Relaxed crystal structures

SrV2O6 (Pnma), relaxed in HSE06:
{"group": "Pnma", "cell": {"a": 9.659, "b": 3.644, "c": 12.932}, "sites": [["Sr", "4c", 0.1382, 0.25, 0.1151], ["V", "4c", -0.0015, 0.25, 0.6394], ["V", "4c", 0.2429, 0.25, 0.4027], ["O", "4c", 0.0375, 0.25, 0.3953], ["O", "4c", 0.1648, 0.25, 0.6126], ["O", "4c", 0.2866, 0.25, 0.2848], ["O", "4c", 0.3091, 0.25, 0.9266], ["O", "4c", 0.3881, 0.25, 0.4748], ["O", "4c", 0.4711, 0.25, 0.7362]]}

SrVO3Cl (Pnma), relaxed in HSE06:
{"group": "Pnma", "cell": {"a": 10.159, "b": 5.246, "c": 7.001}, "sites": [["Sr", "4c", 0.1901, 0.25, 0.0973], ["V", "4c", 0.04, 0.25, 0.5548], ["O", "4c", 0.1354, 0.25, 0.7343], ["O", "8d", 0.0991, 0.5066, 0.4072], ["Cl", "4c", 0.3917, 0.25, 0.4329]]}

LuVO4 (Cmcm), relaxed in HSE06:
{"group": "Cmcm", "cell": {"a": 5.75, "b": 8.67, "c": 6.976}, "sites": [["Lu", "4a", 0, 0, 0], ["V", "4c", 0, 0.3599, 0.25], ["O", "8f", 0, 0.25, 0.057], ["O", "8g", 0.2448, 0.9707, 0.25]]}
